Relaxed structures from a DFT study of N2O adsorbed on bare Ti(0001)

They can include metastable forms and reference structures, such as a clean host or a free molecule. Learned potentials proposed many of the starting structures, and made any amorphous part.

A slab (N2OTi64, net moment 4.7 μB), relaxed in r2SCAN+rVV10 with the first 32 atoms held:
67
Lattice="11.7103 0 0 -5.8552 10.1414 0 0 0 24" pbc="T T F"
Ti 0 1.69 5
Ti 2.928 1.69 5
Ti 5.855 1.69 5
Ti 8.783 1.69 5
Ti -1.464 4.226 5
Ti 1.464 4.226 5
Ti 4.391 4.226 5
Ti 7.319 4.226 5
Ti -2.928 6.761 5
Ti 0 6.761 5
Ti 2.928 6.761 5
Ti 5.855 6.761 5
Ti -4.391 9.296 5
Ti -1.464 9.296 5
Ti 1.464 9.296 5
Ti 4.391 9.296 5
Ti 1.464 0.845 7.313
Ti 4.391 0.845 7.313
Ti 7.319 0.845 7.313
Ti 10.246 0.845 7.313
Ti 0 3.381 7.313
Ti 2.928 3.381 7.313
Ti 5.855 3.381 7.313
Ti 8.783 3.381 7.313
Ti -1.464 5.916 7.313
Ti 1.464 5.916 7.313
Ti 4.391 5.916 7.313
Ti 7.319 5.916 7.313
Ti -2.928 8.451 7.313
Ti 0 8.451 7.313
Ti 2.928 8.451 7.313
Ti 5.855 8.451 7.313
Ti 0.009 1.575 9.73
Ti -1.576 4.294 9.668
Ti 1.584 4.3 9.691
Ti 5.852 6.691 9.726
Ti -2.987 6.755 9.738
Ti 2.971 6.804 9.718
Ti -1.451 9.235 9.714
Ti 1.466 9.27 9.744
Ti 2.795 1.747 9.814
Ti 5.923 1.665 9.775
Ti 8.926 1.687 9.845
Ti 4.353 4.093 9.813
Ti 7.256 4.182 9.759
Ti -0.011 6.728 9.754
Ti -4.305 9.354 9.771
Ti 4.364 9.384 9.811
Ti 0.002 3.476 11.705
Ti 4.333 0.811 11.853
Ti 8.737 3.414 11.938
Ti 4.347 5.836 11.912
Ti 7.327 5.857 11.948
Ti -1.467 5.96 11.928
Ti 1.496 5.985 11.905
Ti -2.887 8.408 11.915
Ti 2.928 8.441 11.926
Ti 5.867 8.377 11.897
Ti 7.452 0.808 11.971
Ti 5.826 3.318 11.999
Ti 0.017 8.481 11.953
Ti 1.346 0.817 12.246
Ti 2.78 3.33 12.187
Ti 10.437 0.931 12.414
O 5.871 9.744 13.122
N 0.004 2.17 13.246
N 1.235 2.674 13.157

A slab (N2OTi64, net moment 10.5 μB), relaxed in rev-vdW-DF2 with the first 32 atoms held:
67
Lattice="11.6682 0 0 -5.8341 10.1049 0 0 0 23.9136" pbc="T T F"
Ti 0 1.684 4.982
Ti 2.917 1.684 4.982
Ti 5.834 1.684 4.982
Ti 8.751 1.684 4.982
Ti -1.459 4.211 4.982
Ti 1.459 4.211 4.982
Ti 4.375 4.211 4.982
Ti 7.293 4.211 4.982
Ti -2.917 6.737 4.982
Ti 0 6.737 4.982
Ti 2.917 6.737 4.982
Ti 5.834 6.737 4.982
Ti -4.375 9.262 4.982
Ti -1.459 9.262 4.982
Ti 1.459 9.262 4.982
Ti 4.375 9.262 4.982
Ti 1.459 0.842 7.287
Ti 4.375 0.842 7.287
Ti 7.293 0.842 7.287
Ti 10.209 0.842 7.287
Ti 0 3.369 7.287
Ti 2.918 3.369 7.287
Ti 5.834 3.369 7.287
Ti 8.751 3.369 7.287
Ti -1.459 5.895 7.287
Ti 1.459 5.895 7.287
Ti 4.375 5.895 7.287
Ti 7.293 5.895 7.287
Ti -2.917 8.421 7.287
Ti 0 8.421 7.287
Ti 2.918 8.421 7.287
Ti 5.834 8.421 7.287
Ti -0.051 1.661 9.64
Ti 7.238 4.212 9.623
Ti -1.519 4.295 9.636
Ti 5.801 6.69 9.627
Ti -4.339 9.178 9.63
Ti 5.906 1.677 9.661
Ti 8.831 1.653 9.745
Ti 2.958 1.764 9.689
Ti 1.536 4.205 9.689
Ti -0.034 6.689 9.692
Ti -2.905 6.752 9.67
Ti 2.945 6.811 9.66
Ti -1.523 9.272 9.691
Ti 1.435 9.256 9.666
Ti 4.385 9.358 9.742
Ti 4.309 4.186 9.759
Ti 1.462 0.781 11.751
Ti 4.435 0.868 11.8
Ti 5.831 3.335 11.823
Ti -0.056 3.396 11.76
Ti 8.693 3.388 11.789
Ti 1.51 5.921 11.789
Ti 4.346 5.909 11.832
Ti 7.28 5.88 11.78
Ti -0.001 8.419 11.819
Ti 5.826 8.36 11.782
Ti 7.356 0.808 11.864
Ti -1.486 5.917 11.89
Ti -2.91 8.384 11.886
Ti 2.92 8.49 11.858
Ti 10.32 0.902 12.18
Ti 2.87 3.337 12.276
N 1.26 2.407 13.032
N 0.108 1.738 13.162
O 2.122 2.893 14.046

A slab (N2OTi64, net moment 3.6 μB), relaxed in vdW-DF2 with the first 32 atoms held:
67
Lattice="11.8977 0 0 -5.9488 10.3037 0 0 0 24.384" pbc="T T F"
Ti 0 1.717 5.08
Ti 2.975 1.717 5.08
Ti 5.949 1.717 5.08
Ti 8.924 1.717 5.08
Ti -1.487 4.294 5.08
Ti 1.487 4.294 5.08
Ti 4.461 4.294 5.08
Ti 7.436 4.294 5.08
Ti -2.975 6.869 5.08
Ti 0 6.869 5.08
Ti 2.975 6.869 5.08
Ti 5.949 6.869 5.08
Ti -4.461 9.445 5.08
Ti -1.487 9.445 5.08
Ti 1.487 9.445 5.08
Ti 4.461 9.445 5.08
Ti 1.487 0.859 7.43
Ti 4.461 0.859 7.43
Ti 7.436 0.859 7.43
Ti 10.41 0.859 7.43
Ti 0 3.435 7.43
Ti 2.975 3.435 7.43
Ti 5.949 3.435 7.43
Ti 8.924 3.435 7.43
Ti -1.487 6.011 7.43
Ti 1.487 6.011 7.43
Ti 4.461 6.011 7.43
Ti 7.436 6.011 7.43
Ti -2.975 8.586 7.43
Ti 0 8.586 7.43
Ti 2.975 8.586 7.43
Ti 5.949 8.586 7.43
Ti -0.043 1.702 9.825
Ti 7.379 4.29 9.815
Ti -1.554 4.376 9.819
Ti 5.911 6.824 9.817
Ti -4.429 9.355 9.814
Ti 6.018 1.709 9.853
Ti 9.008 1.692 9.935
Ti 3.019 1.79 9.874
Ti 1.566 4.296 9.874
Ti 4.397 4.264 9.95
Ti -0.03 6.82 9.881
Ti -2.964 6.882 9.86
Ti 3.001 6.941 9.853
Ti 1.473 9.441 9.856
Ti -1.547 9.454 9.878
Ti 4.481 9.539 9.934
Ti 1.505 0.781 11.977
Ti 4.522 0.888 12.033
Ti -0.06 3.49 11.985
Ti 8.862 3.465 12.024
Ti 1.541 6.042 12.027
Ti 7.42 5.996 12.013
Ti 5.949 8.515 12.019
Ti 0.005 8.588 12.046
Ti 7.507 0.829 12.098
Ti 5.937 3.405 12.062
Ti -1.514 6.034 12.118
Ti 4.428 6.015 12.067
Ti -2.966 8.553 12.114
Ti 2.985 8.662 12.094
Ti 10.517 0.918 12.413
Ti 2.935 3.405 12.549
N 1.259 2.442 13.252
N 0.106 1.776 13.412
O 2.18 2.961 14.324

A slab (N2OTi64, net moment 10 μB), relaxed in rev-vdW-DF2 with the first 32 atoms held:
67
Lattice="11.6682 0 0 -5.8341 10.1049 0 0 0 23.9136" pbc="T T F"
Ti 0 1.684 4.982
Ti 2.917 1.684 4.982
Ti 5.834 1.684 4.982
Ti 8.751 1.684 4.982
Ti -1.459 4.211 4.982
Ti 1.459 4.211 4.982
Ti 4.375 4.211 4.982
Ti 7.293 4.211 4.982
Ti -2.917 6.737 4.982
Ti 0 6.737 4.982
Ti 2.917 6.737 4.982
Ti 5.834 6.737 4.982
Ti -4.375 9.262 4.982
Ti -1.459 9.262 4.982
Ti 1.459 9.262 4.982
Ti 4.375 9.262 4.982
Ti 1.459 0.842 7.287
Ti 4.375 0.842 7.287
Ti 7.293 0.842 7.287
Ti 10.209 0.842 7.287
Ti 0 3.369 7.287
Ti 2.918 3.369 7.287
Ti 5.834 3.369 7.287
Ti 8.751 3.369 7.287
Ti -1.459 5.895 7.287
Ti 1.459 5.895 7.287
Ti 4.375 5.895 7.287
Ti 7.293 5.895 7.287
Ti -2.917 8.421 7.287
Ti 0 8.421 7.287
Ti 2.918 8.421 7.287
Ti 5.834 8.421 7.287
Ti -0.052 1.643 9.625
Ti 2.833 1.731 9.616
Ti 5.939 1.735 9.639
Ti -1.483 9.158 9.648
Ti 8.737 1.718 9.694
Ti 4.32 4.116 9.733
Ti -1.522 4.243 9.653
Ti 1.547 4.2 9.726
Ti 7.294 4.242 9.689
Ti 0.055 6.655 9.652
Ti 5.791 6.692 9.653
Ti -2.944 6.828 9.712
Ti 2.874 6.752 9.655
Ti -4.304 9.256 9.691
Ti 1.441 9.338 9.698
Ti 4.369 9.27 9.662
Ti 4.422 0.837 11.695
Ti -0.024 3.387 11.743
Ti 10.189 0.824 11.811
Ti -1.457 5.95 11.803
Ti 4.318 5.877 11.816
Ti 7.294 5.969 11.812
Ti 0.029 8.363 11.784
Ti 2.92 8.399 11.823
Ti 5.844 8.398 11.773
Ti 1.38 0.856 11.875
Ti 5.882 3.405 11.942
Ti 8.748 3.393 11.949
Ti 1.506 5.859 11.887
Ti 7.303 0.874 11.995
Ti -2.908 8.566 12.131
Ti 2.919 3.246 12.153
O 7.301 2.555 12.929
N 2.971 0.187 13.03
N 2.976 1.528 13.056

A slab (N2OTi64, net moment 3.2 μB), relaxed in vdW-DF2 with the first 32 atoms held:
67
Lattice="11.8977 0 0 -5.9488 10.3037 0 0 0 24.384" pbc="T T F"
Ti 0 1.717 5.08
Ti 2.975 1.717 5.08
Ti 5.949 1.717 5.08
Ti 8.924 1.717 5.08
Ti -1.487 4.294 5.08
Ti 1.487 4.294 5.08
Ti 4.461 4.294 5.08
Ti 7.436 4.294 5.08
Ti -2.975 6.869 5.08
Ti 0 6.869 5.08
Ti 2.975 6.869 5.08
Ti 5.949 6.869 5.08
Ti -4.461 9.445 5.08
Ti -1.487 9.445 5.08
Ti 1.487 9.445 5.08
Ti 4.461 9.445 5.08
Ti 1.487 0.859 7.43
Ti 4.461 0.859 7.43
Ti 7.436 0.859 7.43
Ti 10.41 0.859 7.43
Ti 0 3.435 7.43
Ti 2.975 3.435 7.43
Ti 5.949 3.435 7.43
Ti 8.924 3.435 7.43
Ti -1.487 6.011 7.43
Ti 1.487 6.011 7.43
Ti 4.461 6.011 7.43
Ti 7.436 6.011 7.43
Ti -2.975 8.586 7.43
Ti 0 8.586 7.43
Ti 2.975 8.586 7.43
Ti 5.949 8.586 7.43
Ti -0.051 1.692 9.81
Ti 2.911 1.754 9.794
Ti 6.056 1.77 9.826
Ti -1.541 4.329 9.84
Ti 0.054 6.793 9.843
Ti 5.905 6.822 9.846
Ti 2.941 6.88 9.844
Ti -1.513 9.348 9.835
Ti 4.462 9.453 9.849
Ti 8.912 1.751 9.882
Ti 4.403 4.207 9.92
Ti 1.571 4.267 9.919
Ti 7.446 4.329 9.878
Ti -2.991 6.959 9.9
Ti -4.4 9.425 9.876
Ti 1.474 9.522 9.886
Ti 4.534 0.842 11.937
Ti 10.397 0.841 12.041
Ti -0.04 3.454 11.988
Ti -1.491 6.062 12.041
Ti 7.444 6.097 12.047
Ti 0.034 8.533 12.015
Ti 5.95 8.558 12.011
Ti 1.389 0.863 12.09
Ti 1.54 5.97 12.11
Ti 4.404 5.984 12.059
Ti 2.974 8.568 12.05
Ti 7.45 0.887 12.235
Ti 6.001 3.483 12.171
Ti 8.93 3.468 12.184
Ti 2.985 3.313 12.383
Ti -2.969 8.735 12.364
O 7.451 2.611 13.165
N 3.019 0.198 13.27
N 3.025 1.552 13.279
